Relaxed structures from a DFT study of these cases:
- a 2-atom Ir cluster on α-cristobalite SiO2(101) with 4.9 Cl per nm²
- a single Ir adatom on α-cristobalite SiO2(101) with 4.9 Cl per nm²
- a 3-atom Ir cluster on α-cristobalite SiO2(101) with 4.9 Cl per nm²
- a 4-atom Ir cluster on α-cristobalite SiO2(101) with 4.9 Cl per nm²
- a 5-atom Ir cluster on α-cristobalite SiO2(101) with 4.9 Cl per nm²
- a 6-atom Ir cluster on α-cristobalite SiO2(101) with 4.9 Cl per nm²

They can include metastable forms and reference structures, such as a clean host or a free molecule. Learned potentials proposed many of the starting structures, and made any amorphous part.

A slab (Cl8H8IrO56Si32, net moment 1 μB), relaxed in r2SCAN+rVV10 with the first 40 atoms held:
105
Lattice="12.8567 0 0 -2.0524 12.6918 0 0 0 27.2" pbc="T T F"
H 7.08 2.814 2
H 3.353 5.987 2
H -0.375 9.16 2
H 8.755 12.333 2
H 1.73 0.184 2.474
H 10.859 3.357 2.474
H 7.132 6.53 2.474
H 3.405 9.703 2.474
O 5.86 1.102 3.332
O 2.133 4.275 3.332
O 11.262 7.448 3.332
O 7.535 10.621 3.332
Si 6.589 2.542 3.355
Si 2.862 5.715 3.355
Si -0.866 8.888 3.355
Si 8.264 12.061 3.355
Si 2.254 0.294 3.843
O 9.267 0.518 3.774
Si 11.383 3.467 3.843
O 5.539 3.691 3.774
Si 7.656 6.64 3.843
O 1.812 6.864 3.774
Si 3.929 9.813 3.843
O 10.941 10.037 3.774
O 0 2.816 3.898
O 9.129 5.989 3.898
O 5.402 9.162 3.898
O 1.675 12.335 3.898
Si 5.232 0.017 4.345
O 2.383 1.84 4.29
Si 1.505 3.19 4.345
O 11.512 5.013 4.29
Si 10.634 6.363 4.345
O 7.785 8.186 4.29
Si 6.907 9.536 4.345
O 4.058 11.359 4.29
O 7.806 2.578 4.414
O 4.078 5.75 4.414
O 0.351 8.923 4.414
O 9.48 12.096 4.414
Si 5.376 4.893 4.841
Si 1.648 8.064 4.842
Si 9.101 1.717 4.851
O 10.407 2.671 4.871
O 6.68 5.848 4.867
O 2.956 9.015 4.862
Si 10.789 11.236 4.856
O -0.78 12.21 4.861
O 5.223 0.734 5.786
O 1.521 3.812 5.839
O 10.646 6.979 5.841
O 6.941 10.17 5.833
O 8.889 1.125 6.348
O 5.172 4.296 6.325
O 1.444 7.442 6.313
O 10.698 10.629 6.349
Si 4.684 0.465 7.278
Si 6.428 9.917 7.337
O 1.973 11.698 7.307
O 0.194 2.224 7.438
Si 0.99 3.626 7.35
Si 10.15 6.776 7.362
O 5.692 8.487 7.395
O 9.426 5.332 7.464
O 3.649 1.608 7.745
O -0.002 4.838 7.736
O 5.35 11.072 7.72
Si 9.522 1.281 7.831
O 7.291 3.814 7.826
Si 5.816 4.47 7.796
O 3.569 6.957 7.802
Si 2.114 7.676 7.767
O 9.113 7.953 7.755
Si -1.536 10.851 7.842
O 10.991 0.625 7.87
O -0.058 10.248 8.022
O 2.335 9.236 8.061
O 5.998 0.599 8.227
O 5.974 6.025 8.2
O -1.475 12.436 8.163
O 9.653 2.832 8.253
Si 5.046 7.335 8.319
Si 12.485 1.023 8.352
O 2.232 3.682 8.385
Si 8.767 4.175 8.37
O 11.398 6.884 8.379
O 7.659 10.02 8.373
Si 1.5 10.594 8.437
Si 5.138 12.337 8.676
Si 3.515 2.81 8.821
O 4.846 3.719 8.839
Si -0.159 6.032 8.819
Si 8.973 9.174 8.812
O 10.276 10.111 8.831
O 8.544 0.484 8.874
O 1.145 6.976 8.851
Cl 4.983 7.954 10.249
Cl 12.435 1.583 10.296
Cl 8.681 4.76 10.304
Ir 2.021 11.228 10.517
Cl 4.414 11.572 10.515
Cl 3.256 2.106 10.693
Cl -0.426 5.288 10.676
Cl 8.701 8.469 10.685
Cl -0.06 11.182 11.158

A slab (Cl8H8IrO56Si32, net moment 3 μB), relaxed in r2SCAN+rVV10 with the first 40 atoms held:
105
Lattice="12.8567 0 0 -2.0524 12.6918 0 0 0 27.2" pbc="T T F"
H 7.08 2.814 2
H 3.353 5.987 2
H -0.375 9.16 2
H 8.755 12.333 2
H 1.73 0.184 2.474
H 10.859 3.357 2.474
H 7.132 6.53 2.474
H 3.405 9.703 2.474
O 5.86 1.102 3.332
O 2.133 4.275 3.332
O 11.262 7.448 3.332
O 7.535 10.621 3.332
Si 6.589 2.542 3.355
Si 2.862 5.715 3.355
Si -0.866 8.888 3.355
Si 8.264 12.061 3.355
Si 2.254 0.294 3.843
O 9.267 0.518 3.774
Si 11.383 3.467 3.843
O 5.539 3.691 3.774
Si 7.656 6.64 3.843
O 1.812 6.864 3.774
Si 3.929 9.813 3.843
O 10.941 10.037 3.774
O 0 2.816 3.898
O 9.129 5.989 3.898
O 5.402 9.162 3.898
O 1.675 12.335 3.898
Si 5.232 0.017 4.345
O 2.383 1.84 4.29
Si 1.505 3.19 4.345
O 11.512 5.013 4.29
Si 10.634 6.363 4.345
O 7.785 8.186 4.29
Si 6.907 9.536 4.345
O 4.058 11.359 4.29
O 7.806 2.578 4.414
O 4.078 5.75 4.414
O 0.351 8.923 4.414
O 9.48 12.096 4.414
Si 9.104 1.719 4.843
Si 5.376 4.891 4.844
Si 1.648 8.065 4.842
Si 10.778 11.237 4.843
O 10.407 2.674 4.866
O 6.679 5.848 4.866
O 2.953 9.019 4.866
O -0.775 12.193 4.866
O 5.262 0.648 5.835
O 1.539 3.822 5.832
O 10.673 6.995 5.834
O 6.941 10.162 5.836
O 8.909 1.112 6.324
O 5.181 4.289 6.326
O 1.438 7.466 6.324
O 10.583 10.631 6.325
Si 1.061 3.555 7.349
Si 4.78 0.38 7.352
O 0.332 2.116 7.39
O 9.479 5.291 7.398
Si 10.198 6.734 7.353
O 5.761 8.451 7.409
Si 6.467 9.901 7.355
O 2.013 11.625 7.388
O 3.613 6.985 7.723
O 11.061 0.609 7.78
Si 9.585 1.266 7.784
O 3.725 1.513 7.803
O 7.346 3.792 7.763
Si 5.862 4.427 7.786
O 0.017 4.703 7.791
Si 2.128 7.617 7.777
O 9.151 7.88 7.792
O -0.122 10.13 7.78
Si -1.597 10.788 7.785
O 5.416 11.042 7.795
O 9.735 2.821 8.192
O 6 5.982 8.208
O 2.272 9.166 8.204
O -1.449 12.343 8.19
Si 12.543 0.969 8.316
O 2.326 3.623 8.348
Si 8.823 4.142 8.314
Si 5.082 7.296 8.301
Si 1.358 10.487 8.319
O 6.043 0.451 8.355
O 11.46 6.808 8.357
O 7.728 9.98 8.361
O 8.641 0.498 8.838
Si 3.59 2.751 8.84
O 4.944 3.623 8.831
Si -0.131 5.926 8.838
O 1.203 6.835 8.839
Si 8.998 9.105 8.837
O 10.321 10.022 8.845
Si 5.263 12.274 8.834
Cl 12.462 1.572 10.243
Cl 8.725 4.74 10.243
Cl 5.011 7.974 10.237
Cl 1.275 11.099 10.243
Cl 3.302 2.092 10.723
Cl -0.42 5.261 10.715
Cl 8.704 8.429 10.713
Cl 4.979 11.606 10.714
Ir 3.449 5.886 10.971

A slab (Cl8H8IrO56Si32, net moment 1 μB), relaxed in r2SCAN+rVV10 with the first 40 atoms held:
105
Lattice="12.8567 0 0 -2.0524 12.6918 0 0 0 27.2" pbc="T T F"
H 7.08 2.814 2
H 3.353 5.987 2
H -0.375 9.16 2
H 8.755 12.333 2
H 1.73 0.184 2.474
H 10.859 3.357 2.474
H 7.132 6.53 2.474
H 3.405 9.703 2.474
O 5.86 1.102 3.332
O 2.133 4.275 3.332
O 11.262 7.448 3.332
O 7.535 10.621 3.332
Si 6.589 2.542 3.355
Si 2.862 5.715 3.355
Si -0.866 8.888 3.355
Si 8.264 12.061 3.355
Si 2.254 0.294 3.843
O 9.267 0.518 3.774
Si 11.383 3.467 3.843
O 5.539 3.691 3.774
Si 7.656 6.64 3.843
O 1.812 6.864 3.774
Si 3.929 9.813 3.843
O 10.941 10.037 3.774
O 0 2.816 3.898
O 9.129 5.989 3.898
O 5.402 9.162 3.898
O 1.675 12.335 3.898
Si 5.232 0.017 4.345
O 2.383 1.84 4.29
Si 1.505 3.19 4.345
O 11.512 5.013 4.29
Si 10.634 6.363 4.345
O 7.785 8.186 4.29
Si 6.907 9.536 4.345
O 4.058 11.359 4.29
O 7.806 2.578 4.414
O 4.078 5.75 4.414
O 0.351 8.923 4.414
O 9.48 12.096 4.414
Si 9.103 1.717 4.838
Si 5.378 4.891 4.845
Si 1.649 8.065 4.845
Si 10.778 11.238 4.844
O 10.406 2.673 4.866
O 6.679 5.85 4.866
O 2.953 9.021 4.866
O -0.774 12.194 4.866
O 5.27 0.654 5.831
O 1.539 3.829 5.831
O 10.642 6.977 5.839
O 6.94 10.186 5.824
O 8.903 1.083 6.307
O 5.209 4.28 6.328
O 1.452 7.471 6.332
O 10.589 10.644 6.331
Si 6.45 9.964 7.342
Si 4.781 0.433 7.352
O 0.293 2.182 7.413
Si 1.044 3.608 7.351
Si 10.197 6.802 7.385
O 5.726 8.528 7.418
O 1.996 11.69 7.426
O 9.493 5.355 7.523
O 9.18 8.013 7.732
O 11.061 0.609 7.774
Si 9.592 1.281 7.754
O 3.745 1.598 7.763
O 7.346 3.845 7.849
Si 5.862 4.483 7.796
O 0.019 4.781 7.771
O 3.614 7.002 7.775
Si 2.138 7.652 7.786
O -0.12 10.165 7.797
Si -1.588 10.835 7.786
O 5.415 11.129 7.762
O 9.762 2.851 8.075
O 5.999 6.045 8.156
O 2.285 9.212 8.175
O -1.427 12.398 8.16
Si 12.534 1 8.312
O 11.508 6.93 8.317
Si 5.09 7.358 8.321
O 7.71 10.055 8.349
Si 1.362 10.521 8.332
O 6.037 0.519 8.365
O 2.301 3.673 8.363
Si 8.845 4.149 8.355
O 8.638 0.572 8.844
Si 3.583 2.808 8.826
Si -0.128 6.005 8.82
Si 8.99 9.194 8.814
Si 5.263 12.34 8.825
O 4.903 3.733 8.851
O 1.219 6.889 8.866
O 10.314 10.111 8.867
Cl 12.432 1.567 10.252
Cl 5.011 7.921 10.261
Cl 1.285 11.088 10.271
Cl 8.844 4.257 10.433
Ir 8.673 6.504 10.567
Cl 3.298 2.1 10.691
Cl -0.483 5.316 10.681
Cl 4.989 11.636 10.694
Cl 8.628 8.758 10.815

A slab (Cl8H8IrO56Si32, net moment 3 μB), relaxed in r2SCAN+rVV10 with the first 40 atoms held:
105
Lattice="12.8567 0 0 -2.0524 12.6918 0 0 0 27.2" pbc="T T F"
H 7.08 2.814 2
H 3.353 5.987 2
H -0.375 9.16 2
H 8.755 12.333 2
H 1.73 0.184 2.474
H 10.859 3.357 2.474
H 7.132 6.53 2.474
H 3.405 9.703 2.474
O 5.86 1.102 3.332
O 2.133 4.275 3.332
O 11.262 7.448 3.332
O 7.535 10.621 3.332
Si 6.589 2.542 3.355
Si 2.862 5.715 3.355
Si -0.866 8.888 3.355
Si 8.264 12.061 3.355
Si 2.254 0.294 3.843
O 9.267 0.518 3.774
Si 11.383 3.467 3.843
O 5.539 3.691 3.774
Si 7.656 6.64 3.843
O 1.812 6.864 3.774
Si 3.929 9.813 3.843
O 10.941 10.037 3.774
O 0 2.816 3.898
O 9.129 5.989 3.898
O 5.402 9.162 3.898
O 1.675 12.335 3.898
Si 5.232 0.017 4.345
O 2.383 1.84 4.29
Si 1.505 3.19 4.345
O 11.512 5.013 4.29
Si 10.634 6.363 4.345
O 7.785 8.186 4.29
Si 6.907 9.536 4.345
O 4.058 11.359 4.29
O 7.806 2.578 4.414
O 4.078 5.75 4.414
O 0.351 8.923 4.414
O 9.48 12.096 4.414
Si 9.103 1.718 4.843
Si 5.376 4.891 4.841
Si 1.649 8.065 4.842
Si 10.779 11.238 4.845
O 10.407 2.675 4.865
O 6.679 5.847 4.866
O 2.952 9.021 4.866
O -0.776 12.196 4.865
O 5.258 0.668 5.822
O 1.552 3.836 5.827
O 10.67 6.988 5.835
O 6.907 10.157 5.84
O 8.911 1.11 6.323
O 5.185 4.272 6.319
O 1.456 7.462 6.326
O 10.604 10.63 6.329
Si 4.795 0.39 7.338
O 0.431 2.12 7.418
Si 1.101 3.581 7.353
O 9.497 5.286 7.425
Si 10.202 6.735 7.358
Si 6.449 9.962 7.38
O 2.017 11.643 7.379
O 5.726 8.52 7.5
O 11.138 0.643 7.678
O 7.361 3.785 7.749
Si 9.642 1.247 7.758
O 3.761 1.536 7.811
Si 5.889 4.445 7.764
O 0.039 4.709 7.8
O 3.624 6.957 7.757
Si 2.15 7.617 7.778
O 9.155 7.881 7.792
O -0.097 10.123 7.797
Si -1.574 10.78 7.789
O 5.438 11.127 7.829
O 6.035 6.007 8.14
O 9.751 2.803 8.186
O 2.306 9.172 8.187
O -1.411 12.334 8.198
O 6.077 0.461 8.318
Si 12.591 0.968 8.295
O 2.375 3.682 8.343
Si 8.837 4.119 8.315
Si 5.095 7.302 8.332
O 7.755 10.016 8.335
Si 1.39 10.489 8.309
O 11.472 6.817 8.353
O 8.801 0.412 8.841
Si 3.625 2.787 8.825
O 4.964 3.681 8.845
Si -0.116 5.944 8.834
O 1.213 6.855 8.844
Si 8.999 9.12 8.822
O 10.342 10.014 8.846
Si 5.317 12.337 8.947
Cl 12.429 1.549 10.227
Cl 1.349 11.117 10.236
Cl 8.722 4.688 10.255
Cl 4.963 7.721 10.307
Cl 3.299 2.126 10.713
Cl -0.413 5.273 10.712
Cl 8.678 8.445 10.696
Cl 5.121 11.167 10.709
Ir 6.602 1.06 10.787

A slab (Cl8H8IrO56Si32, net moment 3 μB), relaxed in r2SCAN+rVV10 with the first 40 atoms held:
105
Lattice="12.8567 0 0 -2.0524 12.6918 0 0 0 27.2" pbc="T T F"
H 7.08 2.814 2
H 3.353 5.987 2
H -0.375 9.16 2
H 8.755 12.333 2
H 1.73 0.184 2.474
H 10.859 3.357 2.474
H 7.132 6.53 2.474
H 3.405 9.703 2.474
O 5.86 1.102 3.332
O 2.133 4.275 3.332
O 11.262 7.448 3.332
O 7.535 10.621 3.332
Si 6.589 2.542 3.355
Si 2.862 5.715 3.355
Si -0.866 8.888 3.355
Si 8.264 12.061 3.355
Si 2.254 0.294 3.843
O 9.267 0.518 3.774
Si 11.383 3.467 3.843
O 5.539 3.691 3.774
Si 7.656 6.64 3.843
O 1.812 6.864 3.774
Si 3.929 9.813 3.843
O 10.941 10.037 3.774
O 0 2.816 3.898
O 9.129 5.989 3.898
O 5.402 9.162 3.898
O 1.675 12.335 3.898
Si 5.232 0.017 4.345
O 2.383 1.84 4.29
Si 1.505 3.19 4.345
O 11.512 5.013 4.29
Si 10.634 6.363 4.345
O 7.785 8.186 4.29
Si 6.907 9.536 4.345
O 4.058 11.359 4.29
O 7.806 2.578 4.414
O 4.078 5.75 4.414
O 0.351 8.923 4.414
O 9.48 12.096 4.414
Si 9.104 1.719 4.842
Si 5.378 4.894 4.842
Si 1.647 8.068 4.838
Si 10.779 11.238 4.842
O 10.407 2.675 4.866
O 6.683 5.845 4.863
O 2.951 9.022 4.865
O -0.775 12.195 4.865
O 5.271 0.656 5.829
O 1.55 3.826 5.83
O 10.684 6.992 5.834
O 6.911 10.122 5.857
O 8.92 1.111 6.323
O 5.197 4.283 6.325
O 1.423 7.479 6.321
O 10.591 10.635 6.324
Si 4.815 0.401 7.353
O 0.38 2.133 7.422
Si 1.097 3.574 7.356
O 9.528 5.286 7.425
Si 10.23 6.736 7.359
Si 6.452 9.844 7.388
O 2.022 11.661 7.409
O 5.739 8.412 7.485
O 11.1 0.617 7.75
O 7.386 3.774 7.739
O 3.632 7.021 7.669
Si 9.617 1.258 7.773
O 3.785 1.556 7.806
Si 5.919 4.45 7.761
O 0.055 4.719 7.805
Si 2.151 7.646 7.751
O 9.184 7.876 7.803
O -0.105 10.141 7.772
Si -1.581 10.796 7.779
O 5.427 11.011 7.85
O 9.77 2.81 8.194
O 6.096 6.002 8.159
O 2.29 9.191 8.194
O -1.418 12.351 8.185
O 6.093 0.466 8.334
Si 12.571 0.972 8.315
O 2.374 3.663 8.342
Si 8.855 4.127 8.313
Si 1.371 10.506 8.318
O 11.503 6.828 8.352
Si 5.071 7.245 8.435
O 7.738 9.955 8.37
O 8.691 0.478 8.832
Si 3.64 2.792 8.835
O 4.985 3.69 8.844
Si -0.087 5.954 8.836
O 1.25 6.859 8.841
Si 9.023 9.105 8.84
O 10.337 10.039 8.842
Si 5.297 12.279 8.84
Cl 12.46 1.552 10.25
Cl 8.727 4.705 10.249
Cl 5.298 8.344 10.306
Cl 1.279 11.097 10.251
Ir 4.024 6.159 10.409
Cl 3.337 2.138 10.718
Cl -0.373 5.295 10.721
Cl 8.804 8.425 10.728
Cl 4.976 11.732 10.757

A slab (Cl8H8IrO56Si32, net moment 1 μB), relaxed in PBEsol with the first 40 atoms held:
105
Lattice="12.8567 0 0 -2.0524 12.6918 0 0 0 27.2" pbc="T T F"
H 7.08 2.814 2
H 3.353 5.987 2
H -0.375 9.16 2
H 8.755 12.333 2
H 1.73 0.184 2.474
H 10.859 3.357 2.474
H 7.132 6.53 2.474
H 3.405 9.703 2.474
O 5.86 1.102 3.332
O 2.133 4.275 3.332
O 11.262 7.448 3.332
O 7.535 10.621 3.332
Si 6.589 2.542 3.355
Si 2.862 5.715 3.355
Si -0.866 8.888 3.355
Si 8.264 12.061 3.355
Si 2.254 0.294 3.843
O 9.267 0.518 3.774
Si 11.383 3.467 3.843
O 5.539 3.691 3.774
Si 7.656 6.64 3.843
O 1.812 6.864 3.774
Si 3.929 9.813 3.843
O 10.941 10.037 3.774
O 0 2.816 3.898
O 9.129 5.989 3.898
O 5.402 9.162 3.898
O 1.675 12.335 3.898
Si 5.232 0.017 4.345
O 2.383 1.84 4.29
Si 1.505 3.19 4.345
O 11.512 5.013 4.29
Si 10.634 6.363 4.345
O 7.785 8.186 4.29
Si 6.907 9.536 4.345
O 4.058 11.359 4.29
O 7.806 2.578 4.414
O 4.078 5.75 4.414
O 0.351 8.923 4.414
O 9.48 12.096 4.414
Si 9.106 1.717 4.852
O 10.414 2.674 4.882
Si 5.381 4.891 4.857
O 6.685 5.853 4.882
Si 1.651 8.064 4.857
O 2.959 9.022 4.882
Si 10.781 11.237 4.856
O -0.768 12.195 4.882
O 5.264 0.643 5.845
O 1.531 3.816 5.846
O 10.652 6.975 5.847
O 6.937 10.173 5.84
O 8.902 1.098 6.335
O 5.213 4.287 6.352
O 1.45 7.476 6.354
O 10.585 10.648 6.353
Si 4.774 0.428 7.374
Si 1.037 3.601 7.374
Si 10.191 6.793 7.394
Si 6.445 9.957 7.366
O 0.288 2.169 7.457
O 9.493 5.338 7.518
O 5.701 8.527 7.452
O 1.982 11.685 7.463
O 9.156 8.006 7.715
O 11.049 0.606 7.827
Si 9.581 1.297 7.796
O 3.733 1.601 7.78
Si 5.856 4.489 7.833
O 0.003 4.775 7.792
O 3.601 6.987 7.824
Si 2.126 7.654 7.821
O -0.13 10.15 7.844
Si -1.602 10.825 7.823
O 5.412 11.134 7.78
O 7.34 3.842 7.91
O 9.764 2.864 8.145
O 6.004 6.052 8.214
O 2.287 9.213 8.232
O -1.437 12.386 8.227
O 11.494 6.938 8.345
O 6.028 0.526 8.397
Si 12.524 0.997 8.376
O 2.294 3.684 8.395
Si 8.841 4.173 8.42
Si 5.077 7.361 8.377
O 7.698 10.041 8.392
Si 1.351 10.522 8.389
Si 8.978 9.156 8.842
O 8.628 0.582 8.892
Si 3.575 2.805 8.858
O 4.896 3.738 8.895
Si -0.143 6 8.85
O 1.206 6.889 8.909
O 10.305 10.082 8.906
Si 5.256 12.338 8.858
Cl 12.434 1.563 10.319
Cl 5.005 7.919 10.322
Cl 1.279 11.086 10.331
Cl 8.863 4.263 10.507
Ir 8.684 6.494 10.556
Cl 3.286 2.099 10.728
Cl -0.507 5.324 10.719
Cl 4.975 11.632 10.73
Cl 8.62 8.722 10.852

A slab (Cl8H8IrO56Si32, net moment 1 μB), relaxed in rev-vdW-DF2 with the first 40 atoms held:
105
Lattice="12.8567 0 0 -2.0524 12.6918 0 0 0 27.2" pbc="T T F"
H 7.08 2.814 2
H 3.353 5.987 2
H -0.375 9.16 2
H 8.755 12.333 2
H 1.73 0.184 2.474
H 10.859 3.357 2.474
H 7.132 6.53 2.474
H 3.405 9.703 2.474
O 5.86 1.102 3.332
O 2.133 4.275 3.332
O 11.262 7.448 3.332
O 7.535 10.621 3.332
Si 6.589 2.542 3.355
Si 2.862 5.715 3.355
Si -0.866 8.888 3.355
Si 8.264 12.061 3.355
Si 2.254 0.294 3.843
O 9.267 0.518 3.774
Si 11.383 3.467 3.843
O 5.539 3.691 3.774
Si 7.656 6.64 3.843
O 1.812 6.864 3.774
Si 3.929 9.813 3.843
O 10.941 10.037 3.774
O 0 2.816 3.898
O 9.129 5.989 3.898
O 5.402 9.162 3.898
O 1.675 12.335 3.898
Si 5.232 0.017 4.345
O 2.383 1.84 4.29
Si 1.505 3.19 4.345
O 11.512 5.013 4.29
Si 10.634 6.363 4.345
O 7.785 8.186 4.29
Si 6.907 9.536 4.345
O 4.058 11.359 4.29
O 7.806 2.578 4.414
O 4.078 5.75 4.414
O 0.351 8.923 4.414
O 9.48 12.096 4.414
Si 9.104 1.714 4.857
O 10.414 2.674 4.891
Si 5.379 4.888 4.863
O 6.687 5.851 4.891
Si 1.65 8.061 4.862
O 2.96 9.022 4.891
Si 10.779 11.235 4.861
O -0.767 12.195 4.891
O 5.269 0.658 5.844
O 1.538 3.832 5.844
O 6.941 10.189 5.837
O 10.644 6.982 5.851
O 8.896 1.071 6.332
O 5.201 4.264 6.352
O 1.441 7.456 6.354
O 10.581 10.628 6.355
Si 4.77 0.435 7.371
O 0.289 2.168 7.437
Si 1.033 3.608 7.37
Si 10.187 6.8 7.402
O 5.716 8.518 7.439
Si 6.439 9.965 7.362
O 1.99 11.68 7.449
O 9.486 5.34 7.538
O 11.066 0.565 7.802
Si 9.598 1.264 7.787
O 3.715 1.601 7.779
Si 5.867 4.465 7.826
O -0.012 4.779 7.786
O 3.617 6.953 7.794
Si 2.143 7.631 7.814
O 9.144 8.003 7.752
O -0.114 10.118 7.822
Si -1.582 10.811 7.816
O 5.387 11.131 7.778
O 7.351 3.799 7.877
O 9.797 2.839 8.115
O 6.033 6.034 8.189
O 2.32 9.198 8.207
O -1.396 12.381 8.199
O 6.022 0.538 8.406
Si 12.541 0.979 8.352
O 2.286 3.693 8.403
Si 8.852 4.132 8.397
O 11.491 6.944 8.36
Si 5.093 7.339 8.355
O 7.694 10.07 8.391
Si 1.37 10.501 8.368
O 8.638 0.567 8.894
Si 3.567 2.807 8.865
O 4.903 3.728 8.901
Si -0.143 6 8.859
O 1.217 6.881 8.913
Si 8.974 9.185 8.854
O 10.315 10.095 8.914
Si 5.248 12.339 8.864
Cl 12.429 1.539 10.305
Cl 4.989 7.897 10.307
Cl 1.28 11.058 10.322
Cl 8.845 4.217 10.492
Ir 8.666 6.475 10.632
Cl 3.278 2.087 10.738
Cl -0.488 5.297 10.73
Cl 4.969 11.623 10.74
Cl 8.606 8.741 10.867

A slab (Cl8H8Ir2O56Si32, net moment 4 μB), relaxed in r2SCAN+rVV10 with the first 40 atoms held:
106
Lattice="12.8567 0 0 -2.0524 12.6918 0 0 0 27.2" pbc="T T F"
H 7.08 2.814 2
H 3.353 5.987 2
H -0.375 9.16 2
H 8.755 12.333 2
H 1.73 0.184 2.474
H 10.859 3.357 2.474
H 7.132 6.53 2.474
H 3.405 9.703 2.474
O 5.86 1.102 3.332
O 2.133 4.275 3.332
O 11.262 7.448 3.332
O 7.535 10.621 3.332
Si 6.589 2.542 3.355
Si 2.862 5.715 3.355
Si -0.866 8.888 3.355
Si 8.264 12.061 3.355
Si 2.254 0.294 3.843
O 9.267 0.518 3.774
Si 11.383 3.467 3.843
O 5.539 3.691 3.774
Si 7.656 6.64 3.843
O 1.812 6.864 3.774
Si 3.929 9.813 3.843
O 10.941 10.037 3.774
O 0 2.816 3.898
O 9.129 5.989 3.898
O 5.402 9.162 3.898
O 1.675 12.335 3.898
Si 5.232 0.017 4.345
O 2.383 1.84 4.29
Si 1.505 3.19 4.345
O 11.512 5.013 4.29
Si 10.634 6.363 4.345
O 7.785 8.186 4.29
Si 6.907 9.536 4.345
O 4.058 11.359 4.29
O 7.806 2.578 4.414
O 4.078 5.75 4.414
O 0.351 8.923 4.414
O 9.48 12.096 4.414
Si 9.103 1.719 4.843
Si 5.376 4.892 4.844
Si 1.649 8.064 4.842
Si 10.778 11.237 4.847
O 10.407 2.675 4.865
O 6.68 5.848 4.865
O 2.953 9.019 4.866
O -0.774 12.191 4.867
O 5.272 0.654 5.831
O 1.537 3.837 5.827
O 10.681 6.986 5.834
O 6.932 10.169 5.833
O 8.904 1.112 6.321
O 5.177 4.293 6.327
O 1.444 7.457 6.321
O 10.59 10.639 6.341
Si 4.759 0.412 7.342
Si 1.029 3.595 7.34
Si 10.179 6.769 7.348
Si 6.429 9.943 7.348
O 0.277 2.166 7.362
O 9.402 5.36 7.436
O 5.708 8.504 7.426
O 1.96 11.673 7.368
O 9.169 7.978 7.714
O 11.031 0.634 7.812
Si 9.561 1.303 7.786
O 3.725 1.579 7.754
O 7.307 3.806 7.81
Si 5.832 4.465 7.795
O 0.001 4.763 7.772
O 3.588 6.976 7.786
Si 2.115 7.639 7.78
Si -1.593 10.85 7.795
O 5.402 11.11 7.767
O -0.139 10.167 7.854
O 9.722 2.869 8.149
O 2.272 9.202 8.149
O 5.989 6.026 8.186
O -1.468 12.407 8.174
Si 12.512 1.031 8.322
Si 8.791 4.17 8.333
Si 5.064 7.336 8.331
Si 1.37 10.523 8.331
O 5.995 0.471 8.38
O 2.276 3.646 8.364
O 11.42 6.842 8.374
O 7.692 10.026 8.357
O 8.595 0.572 8.844
Si 3.558 2.781 8.827
O 4.873 3.716 8.847
Si -0.153 5.973 8.838
O 1.165 6.9 8.847
Si 8.949 9.136 8.808
Si 5.239 12.317 8.837
O 10.278 10.1 8.88
Cl 12.462 1.688 10.223
Cl 8.733 4.706 10.28
Cl 4.974 7.913 10.265
Cl 1.402 11.121 10.25
Cl 8.674 8.361 10.643
Cl 3.276 2.066 10.687
Cl -0.433 5.289 10.709
Cl 5.005 11.606 10.704
Ir 10.773 10.797 11.042
Ir -1.547 11.529 13.048

A slab (Cl8H8Ir2O56Si32, net moment 4 μB), relaxed in r2SCAN+rVV10 with the first 40 atoms held:
106
Lattice="12.8567 0 0 -2.0524 12.6918 0 0 0 27.2" pbc="T T F"
H 7.08 2.814 2
H 3.353 5.987 2
H -0.375 9.16 2
H 8.755 12.333 2
H 1.73 0.184 2.474
H 10.859 3.357 2.474
H 7.132 6.53 2.474
H 3.405 9.703 2.474
O 5.86 1.102 3.332
O 2.133 4.275 3.332
O 11.262 7.448 3.332
O 7.535 10.621 3.332
Si 6.589 2.542 3.355
Si 2.862 5.715 3.355
Si -0.866 8.888 3.355
Si 8.264 12.061 3.355
Si 2.254 0.294 3.843
O 9.267 0.518 3.774
Si 11.383 3.467 3.843
O 5.539 3.691 3.774
Si 7.656 6.64 3.843
O 1.812 6.864 3.774
Si 3.929 9.813 3.843
O 10.941 10.037 3.774
O 0 2.816 3.898
O 9.129 5.989 3.898
O 5.402 9.162 3.898
O 1.675 12.335 3.898
Si 5.232 0.017 4.345
O 2.383 1.84 4.29
Si 1.505 3.19 4.345
O 11.512 5.013 4.29
Si 10.634 6.363 4.345
O 7.785 8.186 4.29
Si 6.907 9.536 4.345
O 4.058 11.359 4.29
O 7.806 2.578 4.414
O 4.078 5.75 4.414
O 0.351 8.923 4.414
O 9.48 12.096 4.414
Si 9.102 1.718 4.842
Si 5.377 4.893 4.839
Si 1.648 8.064 4.842
Si 10.778 11.237 4.846
O 10.407 2.672 4.867
O 6.68 5.848 4.867
O 2.952 9.02 4.866
O -0.775 12.194 4.865
O 5.257 0.653 5.836
O 1.551 3.823 5.837
O 10.667 6.989 5.835
O 6.94 10.162 5.836
O 8.887 1.107 6.317
O 5.181 4.282 6.318
O 1.45 7.44 6.314
O 10.592 10.638 6.331
O 0.319 2.082 7.313
Si 1.036 3.526 7.336
Si 4.791 0.347 7.351
O 9.463 5.275 7.386
Si 10.187 6.718 7.352
O 5.74 8.444 7.385
Si 6.462 9.887 7.353
O 2.032 11.592 7.356
O 11.042 0.586 7.745
Si 9.57 1.252 7.774
O 3.721 1.463 7.839
O 7.331 3.772 7.781
Si 5.86 4.434 7.776
O -0.004 4.663 7.802
O 3.61 6.931 7.762
Si 2.13 7.581 7.773
O 9.142 7.86 7.801
O -0.117 10.137 7.791
Si -1.596 10.784 7.798
O 5.413 11.028 7.8
O 9.727 2.807 8.182
O 6.003 5.981 8.201
O 2.275 9.133 8.181
O -1.467 12.341 8.215
Si 12.519 0.965 8.274
Si 8.817 4.128 8.313
Si 5.085 7.302 8.311
Si 1.378 10.464 8.308
O 6.044 0.431 8.361
O 2.276 3.554 8.38
O 11.45 6.779 8.355
O 7.72 9.957 8.36
O 8.638 0.486 8.837
Si 3.586 2.734 8.816
O 4.9 3.654 8.813
Si -0.141 5.902 8.839
O 1.197 6.799 8.825
Si 8.993 9.089 8.844
O 10.319 10.002 8.841
Si 5.266 12.255 8.845
Cl 12.406 1.691 10.161
Cl 8.741 4.729 10.24
Cl 4.986 7.913 10.233
Cl 1.348 11.09 10.226
Cl -0.419 5.256 10.724
Cl 8.705 8.422 10.721
Cl 4.989 11.598 10.726
Cl 3.434 2.178 10.8
Ir 1.773 0.624 11.901
Ir -1.346 12.029 13.349
